Relaxed structures from a DFT study of Mo(PF2)2(PF3)3 adsorbed on Mo(110)

They can include metastable forms and reference structures, such as a clean host or a free molecule. Learned potentials proposed many of the starting structures, and made any amorphous part.

A slab (F13Mo101P5), relaxed in rev-vdW-DF2 with the first 50 atoms held:
119
Lattice="13.6343 0 0 -4.5448 12.8545 0 0 0 25" pbc="T T F"
Mo 0 0 6
Mo 2.727 0 6
Mo 5.454 0 6
Mo 8.181 0 6
Mo 10.907 0 6
Mo -0.909 2.571 6
Mo 1.818 2.571 6
Mo 4.545 2.571 6
Mo 7.272 2.571 6
Mo 9.998 2.571 6
Mo -1.818 5.142 6
Mo 0.909 5.142 6
Mo 3.636 5.142 6
Mo 6.363 5.142 6
Mo 9.089 5.142 6
Mo -2.727 7.713 6
Mo 0 7.713 6
Mo 2.727 7.713 6
Mo 5.454 7.713 6
Mo 8.181 7.713 6
Mo -3.636 10.284 6
Mo -0.909 10.284 6
Mo 1.818 10.284 6
Mo 4.545 10.284 6
Mo 7.272 10.284 6
Mo 0.909 1.286 8.226
Mo 3.636 1.286 8.226
Mo 6.363 1.286 8.226
Mo 9.089 1.286 8.226
Mo 11.816 1.286 8.226
Mo 0 3.856 8.226
Mo 2.727 3.856 8.226
Mo 5.454 3.856 8.226
Mo 8.181 3.856 8.226
Mo 10.907 3.856 8.226
Mo -0.909 6.427 8.226
Mo 1.818 6.427 8.226
Mo 4.545 6.427 8.226
Mo 7.272 6.427 8.226
Mo 9.999 6.427 8.226
Mo -1.818 8.998 8.226
Mo 0.909 8.998 8.226
Mo 3.636 8.998 8.226
Mo 6.363 8.998 8.226
Mo 9.089 8.998 8.226
Mo -2.727 11.569 8.226
Mo 0 11.569 8.226
Mo 2.727 11.569 8.226
Mo 5.454 11.569 8.226
Mo 8.181 11.569 8.226
Mo 1.798 2.554 10.443
Mo 12.703 2.556 10.417
Mo 6.366 5.16 10.442
Mo 5.462 7.727 10.44
Mo -1.816 12.849 10.449
Mo 5.449 0.007 10.467
Mo 8.171 0.003 10.462
Mo 4.53 2.573 10.466
Mo 7.264 2.577 10.475
Mo 9.998 2.575 10.45
Mo -1.81 5.138 10.463
Mo 0.927 5.144 10.459
Mo 3.649 5.144 10.46
Mo 9.085 5.143 10.459
Mo -2.721 7.706 10.46
Mo 0.008 7.702 10.465
Mo 2.733 7.715 10.469
Mo 8.189 7.71 10.455
Mo -3.63 10.28 10.464
Mo -0.902 10.281 10.457
Mo 1.822 10.275 10.463
Mo 4.539 10.288 10.459
Mo 7.275 10.29 10.461
Mo 9.089 12.847 10.464
Mo 6.353 12.851 10.461
Mo 6.371 9.022 12.542
Mo 3.613 1.248 12.625
Mo 0.887 1.272 12.56
Mo 6.388 1.293 12.624
Mo 9.095 1.287 12.594
Mo 11.816 1.307 12.581
Mo 2.717 3.824 12.63
Mo 8.199 3.846 12.592
Mo 0.015 3.883 12.639
Mo 10.911 3.866 12.597
Mo -0.901 6.431 12.611
Mo 1.847 6.432 12.648
Mo 4.553 6.44 12.581
Mo 7.276 6.415 12.615
Mo 10.015 6.43 12.587
Mo -1.815 8.993 12.594
Mo 0.898 8.999 12.595
Mo 3.639 9.007 12.63
Mo 9.104 9.004 12.595
Mo -2.73 11.549 12.588
Mo 0.013 11.548 12.584
Mo 2.723 11.589 12.594
Mo 5.459 11.59 12.598
Mo 8.181 11.566 12.59
Mo 5.467 3.848 12.695
P 4.658 2.856 14.684
P 1.139 4.314 14.73
F 3.614 1.505 14.921
F 6.889 6.668 14.943
Mo 3.608 5.077 14.959
F 3.665 8.62 15.094
F 1.408 7.876 15.405
P 2.876 7.244 15.543
F 0.957 3.041 15.741
F 0.29 5.327 15.694
P 5.718 5.792 15.734
F 5.572 2.323 15.91
F 6.768 4.76 16.302
F 5.728 6.8 16.954
F 2.998 7.596 17.09
P 3.234 4.366 17.199
F 3.086 2.836 17.517
F 1.981 4.888 17.992
F 4.325 4.695 18.293

A slab (F13Mo101P5), relaxed in rev-vdW-DF2 with the first 50 atoms held:
119
Lattice="13.6343 0 0 -4.5448 12.8545 0 0 0 25" pbc="T T F"
Mo 0 0 6
Mo 2.727 0 6
Mo 5.454 0 6
Mo 8.181 0 6
Mo 10.907 0 6
Mo -0.909 2.571 6
Mo 1.818 2.571 6
Mo 4.545 2.571 6
Mo 7.272 2.571 6
Mo 9.998 2.571 6
Mo -1.818 5.142 6
Mo 0.909 5.142 6
Mo 3.636 5.142 6
Mo 6.363 5.142 6
Mo 9.089 5.142 6
Mo -2.727 7.713 6
Mo 0 7.713 6
Mo 2.727 7.713 6
Mo 5.454 7.713 6
Mo 8.181 7.713 6
Mo -3.636 10.284 6
Mo -0.909 10.284 6
Mo 1.818 10.284 6
Mo 4.545 10.284 6
Mo 7.272 10.284 6
Mo 0.909 1.286 8.226
Mo 3.636 1.286 8.226
Mo 6.363 1.286 8.226
Mo 9.089 1.286 8.226
Mo 11.816 1.286 8.226
Mo 0 3.856 8.226
Mo 2.727 3.856 8.226
Mo 5.454 3.856 8.226
Mo 8.181 3.856 8.226
Mo 10.907 3.856 8.226
Mo -0.909 6.427 8.226
Mo 1.818 6.427 8.226
Mo 4.545 6.427 8.226
Mo 7.272 6.427 8.226
Mo 9.999 6.427 8.226
Mo -1.818 8.998 8.226
Mo 0.909 8.998 8.226
Mo 3.636 8.998 8.226
Mo 6.363 8.998 8.226
Mo 9.089 8.998 8.226
Mo -2.727 11.569 8.226
Mo 0 11.569 8.226
Mo 2.727 11.569 8.226
Mo 5.454 11.569 8.226
Mo 8.181 11.569 8.226
Mo -0.006 0.017 10.425
Mo -0.898 2.59 10.436
Mo 1.842 2.598 10.435
Mo 4.548 2.565 10.441
Mo 4.531 10.268 10.443
Mo 3.633 12.831 10.44
Mo 2.723 0.006 10.457
Mo 7.284 2.561 10.472
Mo 10.01 2.568 10.473
Mo 0.903 5.149 10.486
Mo 3.635 5.147 10.476
Mo 6.369 5.137 10.457
Mo 9.093 5.136 10.466
Mo 11.812 5.145 10.452
Mo -0.003 7.717 10.463
Mo 2.718 7.715 10.459
Mo 5.452 7.704 10.457
Mo 8.177 7.719 10.464
Mo 10.897 7.717 10.452
Mo -0.912 10.291 10.458
Mo 1.811 10.286 10.455
Mo 7.258 10.277 10.465
Mo 9.993 10.295 10.47
Mo 0.913 12.852 10.457
Mo 6.355 12.852 10.456
Mo 0.889 1.239 12.608
Mo 3.626 1.288 12.597
Mo 6.344 1.309 12.579
Mo 11.827 1.315 12.606
Mo 2.779 3.8 12.61
Mo -0.029 3.889 12.591
Mo 5.439 3.862 12.593
Mo 8.149 3.856 12.613
Mo 10.941 3.883 12.643
Mo 4.554 6.419 12.583
Mo 7.291 6.402 12.592
Mo -0.975 6.5 12.588
Mo 1.783 6.461 12.631
Mo 9.969 6.457 12.596
Mo -1.822 9.016 12.598
Mo 0.908 8.982 12.601
Mo 3.62 8.979 12.559
Mo 6.333 8.982 12.63
Mo 9.119 9.003 12.617
Mo 5.418 11.547 12.597
Mo -2.718 11.554 12.618
Mo -0.024 11.57 12.577
Mo 2.747 11.586 12.62
Mo 9.099 1.314 12.703
Mo 8.161 11.53 12.679
F 1.54 4.702 14.094
P -0.242 0.896 14.726
P 9.862 2.134 14.798
P 7.54 10.685 14.803
Mo 6.434 12.843 14.883
F 10.762 3.588 14.964
F 6.596 9.273 14.963
F 2.896 11.839 14.985
F -0.174 2.201 15.7
P 4.399 11.902 15.672
F -3.857 12.824 15.688
F 8.895 2.575 16.012
F 8.501 10.207 16.003
F 4.371 10.402 16.16
F 3.797 12.552 16.989
P 11.389 0.137 17.242
F 12.817 0.341 17.856
F 10.646 1.262 18.052
F 6.419 11.751 18.122

A slab (F13Mo101P5), relaxed in rev-vdW-DF2 with the first 50 atoms held:
119
Lattice="13.6343 0 0 -4.5448 12.8545 0 0 0 25" pbc="T T F"
Mo 0 0 6
Mo 2.727 0 6
Mo 5.454 0 6
Mo 8.181 0 6
Mo 10.907 0 6
Mo -0.909 2.571 6
Mo 1.818 2.571 6
Mo 4.545 2.571 6
Mo 7.272 2.571 6
Mo 9.998 2.571 6
Mo -1.818 5.142 6
Mo 0.909 5.142 6
Mo 3.636 5.142 6
Mo 6.363 5.142 6
Mo 9.089 5.142 6
Mo -2.727 7.713 6
Mo 0 7.713 6
Mo 2.727 7.713 6
Mo 5.454 7.713 6
Mo 8.181 7.713 6
Mo -3.636 10.284 6
Mo -0.909 10.284 6
Mo 1.818 10.284 6
Mo 4.545 10.284 6
Mo 7.272 10.284 6
Mo 0.909 1.286 8.226
Mo 3.636 1.286 8.226
Mo 6.363 1.286 8.226
Mo 9.089 1.286 8.226
Mo 11.816 1.286 8.226
Mo 0 3.856 8.226
Mo 2.727 3.856 8.226
Mo 5.454 3.856 8.226
Mo 8.181 3.856 8.226
Mo 10.907 3.856 8.226
Mo -0.909 6.427 8.226
Mo 1.818 6.427 8.226
Mo 4.545 6.427 8.226
Mo 7.272 6.427 8.226
Mo 9.999 6.427 8.226
Mo -1.818 8.998 8.226
Mo 0.909 8.998 8.226
Mo 3.636 8.998 8.226
Mo 6.363 8.998 8.226
Mo 9.089 8.998 8.226
Mo -2.727 11.569 8.226
Mo 0 11.569 8.226
Mo 2.727 11.569 8.226
Mo 5.454 11.569 8.226
Mo 8.181 11.569 8.226
Mo 7.263 2.557 10.44
Mo 6.359 5.124 10.442
Mo -2.707 7.73 10.443
Mo 0.022 7.727 10.417
Mo -3.637 10.29 10.449
Mo 2.721 0.004 10.464
Mo 10.903 0.008 10.463
Mo 13.628 0.003 10.457
Mo 1.812 2.578 10.46
Mo 4.536 2.574 10.455
Mo 9.992 2.569 10.469
Mo 12.718 2.582 10.465
Mo 0.901 5.146 10.463
Mo 3.64 5.141 10.459
Mo 9.076 5.139 10.46
Mo 11.798 5.14 10.459
Mo 2.727 7.709 10.45
Mo 5.461 7.707 10.475
Mo 8.195 7.711 10.466
Mo -0.908 10.291 10.464
Mo 1.828 10.287 10.461
Mo 4.554 10.281 10.462
Mo 7.276 10.277 10.467
Mo 0.905 12.849 10.461
Mo 3.642 12.85 10.459
Mo 6.354 1.261 12.542
Mo 0.906 1.291 12.594
Mo 3.621 1.279 12.594
Mo 9.086 1.277 12.631
Mo 11.827 1.285 12.594
Mo 8.172 3.845 12.581
Mo -0.009 3.853 12.611
Mo 2.71 3.854 12.587
Mo 5.448 3.868 12.615
Mo 10.879 3.852 12.649
Mo -0.925 6.4 12.64
Mo 1.814 6.418 12.597
Mo 4.526 6.438 12.592
Mo 10.007 6.461 12.63
Mo -1.795 9.011 12.559
Mo 0.909 8.977 12.581
Mo 3.631 8.997 12.594
Mo 6.338 8.99 12.624
Mo 9.113 9.037 12.624
Mo 2.722 11.548 12.598
Mo 5.458 11.549 12.594
Mo -2.724 11.589 12.588
Mo 0 11.572 12.59
Mo 8.168 11.591 12.584
Mo 7.257 6.434 12.694
P -2.051 5.976 14.731
P 8.066 7.435 14.68
F 5.84 3.608 14.943
F 9.113 8.783 14.92
Mo 9.113 5.213 14.96
F 9.057 1.67 15.098
F 11.312 2.418 15.415
P 9.844 3.047 15.549
P 7.002 4.5 15.731
F -1.205 4.965 15.7
F -1.867 7.252 15.738
F 7.15 7.97 15.904
F 5.944 5.535 16.28
F 6.987 3.507 16.963
F 9.716 2.696 17.096
P 9.482 5.933 17.197
F 9.641 7.464 17.507
F 10.725 5.404 18
F 8.381 5.622 18.287

A slab (F13Mo101P5), relaxed in rev-vdW-DF2 with the first 50 atoms held:
119
Lattice="13.6343 0 0 -4.5448 12.8545 0 0 0 25" pbc="T T F"
Mo 0 0 6
Mo 2.727 0 6
Mo 5.454 0 6
Mo 8.181 0 6
Mo 10.907 0 6
Mo -0.909 2.571 6
Mo 1.818 2.571 6
Mo 4.545 2.571 6
Mo 7.272 2.571 6
Mo 9.998 2.571 6
Mo -1.818 5.142 6
Mo 0.909 5.142 6
Mo 3.636 5.142 6
Mo 6.363 5.142 6
Mo 9.089 5.142 6
Mo -2.727 7.713 6
Mo 0 7.713 6
Mo 2.727 7.713 6
Mo 5.454 7.713 6
Mo 8.181 7.713 6
Mo -3.636 10.284 6
Mo -0.909 10.284 6
Mo 1.818 10.284 6
Mo 4.545 10.284 6
Mo 7.272 10.284 6
Mo 0.909 1.286 8.226
Mo 3.636 1.286 8.226
Mo 6.363 1.286 8.226
Mo 9.089 1.286 8.226
Mo 11.816 1.286 8.226
Mo 0 3.856 8.226
Mo 2.727 3.856 8.226
Mo 5.454 3.856 8.226
Mo 8.181 3.856 8.226
Mo 10.907 3.856 8.226
Mo -0.909 6.427 8.226
Mo 1.818 6.427 8.226
Mo 4.545 6.427 8.226
Mo 7.272 6.427 8.226
Mo 9.999 6.427 8.226
Mo -1.818 8.998 8.226
Mo 0.909 8.998 8.226
Mo 3.636 8.998 8.226
Mo 6.363 8.998 8.226
Mo 9.089 8.998 8.226
Mo -2.727 11.569 8.226
Mo 0 11.569 8.226
Mo 2.727 11.569 8.226
Mo 5.454 11.569 8.226
Mo 8.181 11.569 8.226
Mo 7.258 2.551 10.447
Mo 0.908 5.14 10.449
Mo 6.36 5.12 10.436
Mo 9.075 5.134 10.449
Mo -2.715 7.729 10.447
Mo 2.727 7.707 10.449
Mo 2.725 0.005 10.46
Mo 10.905 0.006 10.465
Mo 1.815 2.573 10.454
Mo 4.537 2.57 10.455
Mo 9.989 2.575 10.467
Mo 12.715 2.581 10.471
Mo 3.641 5.142 10.459
Mo -1.827 5.176 10.456
Mo 0.002 7.714 10.464
Mo 5.463 7.707 10.466
Mo 8.203 7.707 10.472
Mo -0.907 10.29 10.46
Mo 1.824 10.281 10.463
Mo 4.554 10.283 10.458
Mo 7.27 10.282 10.459
Mo 9.996 10.285 10.458
Mo 0.906 12.845 10.465
Mo 3.64 12.848 10.451
Mo 9.081 12.853 10.454
Mo 0.915 1.285 12.599
Mo 3.622 1.281 12.587
Mo 6.359 1.26 12.565
Mo 9.085 1.263 12.631
Mo 11.857 1.288 12.597
Mo 0.006 3.839 12.595
Mo 8.126 3.815 12.596
Mo 2.701 3.855 12.583
Mo 5.44 3.855 12.613
Mo -0.867 6.378 12.58
Mo 1.831 6.428 12.593
Mo 4.533 6.448 12.589
Mo -1.801 9.036 12.6
Mo 0.934 8.994 12.582
Mo 3.639 8.998 12.594
Mo 6.344 9.003 12.62
Mo 9.072 9.03 12.587
Mo 2.728 11.548 12.59
Mo -2.733 11.597 12.587
Mo 0.005 11.578 12.586
Mo 5.466 11.552 12.59
Mo 8.182 11.577 12.605
Mo 10.878 3.84 12.7
Mo 7.254 6.447 12.672
Mo 10.042 6.513 12.767
P 10.248 3.029 14.818
P 10.976 7.242 14.766
F -1.792 8.747 14.838
Mo 8.816 4.963 14.894
F 9.463 1.514 14.952
F 5.497 3.91 14.964
P 7.275 6.857 15.01
F -1.405 6.486 15.45
P 7.012 3.747 15.629
F 6.938 2.16 15.68
F 7.67 8.266 15.689
F 5.943 6.671 15.905
F 11.227 2.654 16.044
F 10.285 7.667 16.146
F 6.444 3.972 17.095
P 9.382 5.013 17.215
F 10.859 5.316 17.672
F 9.178 3.7 18.066
F 8.634 6.017 18.17
